Relaxed surfaces of BeCN2 (Cmc21)

Miller indices refer to the conventional cell with roughly a = 3.0 Å, b = 9.6 Å, c = 4.2 Å. A slab's termination, or an adsorbate's site, needn't be the most stable one. Unless it was free, the lattice is the bulk crystal's, which may come from another functional.

A (110) slab (8 Be, 8 C and 16 N atoms), relaxed in r2SCAN:
32
Lattice="4.2497 0 0 0 5.0108 0 0 0 23.1339" pbc="T T F"
N 1.615 3.468 7.077
C 2.128 4.646 7.143
N 3.534 4.718 7.114
Be 0.065 3.309 7.192
N 1.397 0.775 7.297
C 0.033 0.796 7.4
N 3.756 1.937 7.859
Be 2.143 2.129 7.892
Be 4.237 2.204 9.609
N 1.617 2.402 9.676
C 2.108 3.59 9.993
N 3.498 3.655 10.022
N 1.373 4.693 10.259
C 4.237 4.748 10.312
N 3.74 0.914 10.678
Be 2.11 1.114 10.741
Be 4.235 1.264 12.392
N 1.615 1.464 12.456
C 2.112 2.642 12.822
N 3.498 2.696 12.875
N 1.374 3.734 13.112
C 4.233 3.799 13.141
Be 2.112 0.175 13.525
N 3.741 4.988 13.458
Be 0.018 0.249 15.241
N 1.631 0.441 15.275
C 2.158 1.583 15.734
N 3.522 1.604 15.837
Be 2.19 4.08 15.941
C 0.003 2.743 15.991
N 1.409 2.671 16.019
N 3.74 3.921 16.057

A (111) slab (10 Be, 10 C and 20 N atoms), relaxed in r2SCAN with the first 13 atoms held:
40
Lattice="5.0108 0 0 -0.8774 5.1072 0 0 0 24.5529" pbc="T T F"
N -0.368 4.037 10.643
C 3.56 3.238 10.772
Be 1.086 3.676 11.424
Be 2.17 1.233 11.591
N 3.624 2.093 11.558
C 4.707 1.667 12.246
N 0.878 2.28 12.277
N 1.501 5.016 12.551
N 4.643 0.5 13
C 2.682 4.809 13.129
Be 1.086 0.14 13.781
Be 1.293 2.804 13.947
N 2.746 3.664 13.915
N -0.405 4.238 6.962
Be 3.213 3.52 7.251
Be 2.294 0.712 7.371
C 0.593 3.633 7.466
N 1.823 4.294 7.567
N 3.281 1.952 7.802
N 0.608 2.34 8.126
C 4.491 1.626 8.343
Be 1.945 2.158 9.136
N 4.488 0.543 9.198
Be 2.178 4.781 9.291
C 0.566 0.081 9.87
N 1.757 0.691 9.859
N 2.376 3.441 10.182
C 3.837 3.22 14.614
N 0.019 3.824 14.607
N 1.488 1.458 14.845
N 3.743 2.081 15.364
C 2.641 1.277 15.513
Be 0.201 1.604 16.06
Be 0.368 4.38 16.33
N 2.674 0.236 16.373
N -0.012 0.18 16.799
C 2.947 4.888 17.039
N 0.633 2.806 17.199
C 1.65 3.248 17.654
N 2.688 3.856 17.958

A (133) slab (18 Be, 18 C and 36 N atoms), relaxed in r2SCAN with the first 31 atoms held:
72
Lattice="6.5342 0 0 0.4782 7.7799 0 0 0 24.3008" pbc="T T F"
Be 1.505 2.332 10.27
N 4.906 3.685 10.276
C 2.937 6.301 10.325
N 3.843 7.276 10.371
N 6.143 0.096 10.473
C 4.076 2.636 10.471
Be 5.507 6.608 10.521
N 1.151 4.02 10.785
C 0.44 0.34 11.511
Be 6.021 4.152 11.456
N 2.888 5.504 11.463
N 1.346 1.315 11.558
Be 3.01 0.647 11.708
N 4.125 1.916 11.659
C 2.057 4.455 11.658
N 5.666 5.839 11.971
Be 4.002 5.971 12.643
N 0.869 7.324 12.649
C 4.955 2.16 12.698
N 5.861 3.135 12.745
N 2.106 3.735 12.846
C 6.573 6.275 12.845
Be 0.991 2.467 12.894
N 3.648 7.659 13.158
Be 1.505 0.011 13.829
N 4.906 1.363 13.836
C 2.937 3.979 13.884
N 3.843 4.954 13.931
C 4.076 0.315 14.031
N 6.622 5.555 14.032
Be 5.507 4.286 14.081
N 3.746 0.944 6.072
C 3.001 0.382 6.794
N 6.276 2.428 6.816
Be 5.194 1.306 6.958
Be 1.038 4.835 7.007
N 1.103 6.394 7.195
C 0.441 2.611 7.86
N 2.987 7.681 7.877
N 1.342 3.678 7.994
N 4.051 4.412 8.13
Be 6.169 6.616 8.096
C 2.05 6.707 8.089
N 5.195 0.44 8.375
Be 2.902 3.364 8.4
Be 3.559 0.55 9.12
N 0.44 1.841 9.085
C 4.875 4.514 9.088
N 5.871 5.493 9.207
C 6.137 0.849 9.289
N 2.051 6.085 9.306
Be 0.91 4.815 9.375
N 3.151 2.211 9.57
N 1.112 1.619 14.325
Be 3.405 6.242 14.908
Be 6.05 1.613 15.023
N 2.81 3.23 14.986
C 0.911 5.852 15.098
C 1.968 2.15 15.225
N 1.861 6.789 15.178
N 4.538 7.395 15.199
N 5.775 3.239 15.618
C 6.505 4.096 16.002
N 0.731 5.066 16.219
Be 1.03 0.393 16.324
N 5.939 0.504 16.294
C 5.393 7.497 16.282
N 2.077 1.763 16.483
Be 3.042 3.252 16.624
N 3.681 4.605 17.295
C 4.315 5.618 17.256
N 5.047 6.639 17.324

A (132) slab (14 Be, 14 C and 28 N atoms), relaxed in r2SCAN with the first 20 atoms held:
56
Lattice="6.5342 0 0 2.4969 6.0774 0 0 0 23.4944" pbc="T T F"
Be 5.029 1.971 10.001
N 3.365 2.655 9.984
N 6.143 3.225 10.201
Be 8.04 5.457 10.438
N 2.409 0.705 10.708
C 4.076 5.716 10.695
N 5.188 0.934 11.273
C 6.974 3.261 11.267
Be 3.01 3.524 11.52
N 7.88 4.208 11.503
N 4.125 4.778 11.719
Be 3.524 0.933 11.957
C 6.094 1.191 12.214
N 6.925 2.258 12.227
N 3.17 2.487 12.792
C 4.955 4.814 12.786
Be 7.526 5.077 13.039
N 5.861 5.761 13.022
N 6.143 0.253 13.238
Be 1.505 2.486 13.476
N 3.913 4.823 5.945
C 3.169 4.148 6.567
N 7.063 2.755 6.868
Be 5.312 5.007 6.909
N 3.832 0.116 7.059
N 2.677 3.476 7.538
Be 5.666 2.441 7.558
C 1.536 2.656 7.597
C 4.497 0.134 8.126
N 5.183 3.997 8.243
N 5.398 1.147 8.506
N 1.61 1.694 8.692
Be 0.375 0.655 8.768
Be 3.604 3.865 8.896
C 6.134 4.204 9.183
N 6.986 5.201 9.192
C 2.454 1.711 9.715
N 3.158 5.474 9.76
C 4.072 2.742 13.746
N 4.902 3.809 13.768
Be 2.923 0.791 14.174
C 0.422 0.297 14.324
N 7.617 4.012 14.309
N 1.398 1.228 14.577
N 4.083 1.814 14.744
Be 6.13 3.612 14.82
C 1.988 4.3 15.272
N 2.797 5.429 15.26
C 4.933 1.716 15.828
Be 1.135 2.268 15.923
N 6.003 2.446 15.952
N 2.288 3.525 16.294
Be 3.621 4.697 16.466
C 3.53 0.01 16.715
N 4.556 0.735 16.742
N 5.11 5.32 16.793

A (113) slab (18 Be, 18 C and 36 N atoms), relaxed in r2SCAN with the first 30 atoms held:
72
Lattice="5.0108 0 0 2.3785 9.5012 0 0 0 25.2665" pbc="T T F"
Be 5.219 6.561 10.511
Be 2.17 1.989 10.6
N 0.878 3.239 10.677
N 5.634 8.284 10.824
N 2.888 9.02 10.92
C 4.707 2.691 10.955
N 2.746 5.254 11.413
C 6.816 8.39 11.429
Be 4.342 9.094 11.778
Be 1.293 4.523 11.867
N 5.011 5.772 11.944
N 2.378 1.316 12.091
N 4.643 2.052 12.187
C 3.829 5.224 12.222
C 3.56 1.423 12.696
N 6.88 7.787 12.68
Be 1.086 2.127 13.045
Be 5.426 7.056 13.134
N 4.134 8.306 13.211
N 1.501 3.849 13.358
N 3.766 4.586 13.454
C 2.952 7.758 13.489
N 3.624 0.819 13.947
C 2.682 3.956 13.963
Be 5.219 4.66 14.312
Be 2.17 0.089 14.401
N 0.878 1.338 14.478
N 5.634 6.383 14.625
N 2.888 7.119 14.721
C 4.707 0.79 14.756
N 3.479 0.679 6.945
N 0.873 0.607 7.028
Be 4.636 9.078 6.999
C 4.648 0.513 7.539
N 2.732 7.068 7.605
Be 2.12 1.569 7.734
N 4.927 7.779 8.044
Be 6.292 6.812 8.18
N 2.381 3.142 8.308
N 4.6 3.81 8.375
C 3.748 7.09 8.361
N 4.534 0.122 8.892
C 3.618 3.246 8.927
Be 1.098 4.043 9.097
Be 5.415 8.982 9.308
N 1.759 0.746 9.422
N 1.492 5.809 9.529
C 0.573 0.149 9.685
N 3.786 6.467 9.654
C 2.705 5.867 10.135
N 3.625 2.675 10.204
N 2.755 3.369 15.222
C 1.819 6.479 15.227
Be 4.392 7.26 15.47
Be 1.226 2.643 15.552
N 5.032 3.887 15.794
N 4.749 8.891 15.917
N 4.659 0.156 15.986
C 3.799 3.443 16.072
N 1.894 5.91 16.458
C 5.98 8.968 16.473
Be 5.335 5.293 16.627
Be 1.098 0.139 16.93
N 4.183 6.295 17.219
N 1.493 1.743 17.299
C 2.851 6.494 17.293
C 2.502 2.353 17.43
N 3.56 3.026 17.369
N 6.181 8.245 17.595
C 2.471 7.792 17.875
Be 4.737 7.648 17.967
N 3.436 8.571 18.266

A (112) slab (14 Be, 14 C and 28 N atoms), relaxed in r2SCAN with the first 20 atoms held:
56
Lattice="5.0108 0 0 -1.7549 7.082 0 0 0 25.0626" pbc="T T F"
N 1.501 5.666 10.726
N 3.624 2.58 10.763
N -1.245 6.373 10.952
Be 2.17 1.779 11.08
C 2.682 5.663 11.34
N 0.878 2.995 11.379
C -0.304 2.406 11.554
Be 0.208 6.293 11.809
N 2.378 0.85 12.426
N 2.746 4.845 12.463
N -0.368 1.557 12.652
Be 1.293 4.045 12.779
C 3.56 0.847 13.04
N 0 5.261 13.078
C 3.829 4.672 13.253
Be 1.086 1.477 13.509
N 1.501 3.116 14.126
N 3.624 0.029 14.162
N 3.766 3.823 14.352
Be 0.415 6.311 14.479
Be 2.221 0.091 7.109
N 0.837 1.103 7.305
N 3.442 1.18 7.31
N 3.6 5.081 7.341
C 4.633 0.895 7.823
Be 2.158 4.713 7.861
N 0.787 5.682 7.9
C -0.387 4.94 8.07
Be 2.05 1.8 8.34
N 2.362 3.464 8.998
N 4.539 0.258 9.081
N -0.34 4.047 9.21
Be 1.278 6.634 9.374
C 3.585 3.397 9.602
N 1.765 0.779 9.725
C 0.582 0.14 9.862
Be 1.088 4.002 10.08
C 2.691 3.124 14.73
N 0.868 0.463 14.825
C 2.93 6.949 14.966
Be 0.227 3.731 15.167
N 0.562 5.38 15.832
N 2.766 2.33 15.876
Be 1.243 1.542 16.092
N 2.838 6.103 16.077
N 0.052 2.702 16.514
C 1.736 5.437 16.455
C 3.834 2.201 16.7
Be -0.727 5.902 16.924
N 1.504 0.304 17.63
N 1.749 4.704 17.638
Be 0.335 3.868 17.698
C 2.533 0.859 17.833
N 3.614 1.499 17.866
N -0.959 4.691 18.143
C 2.852 4.38 18.316
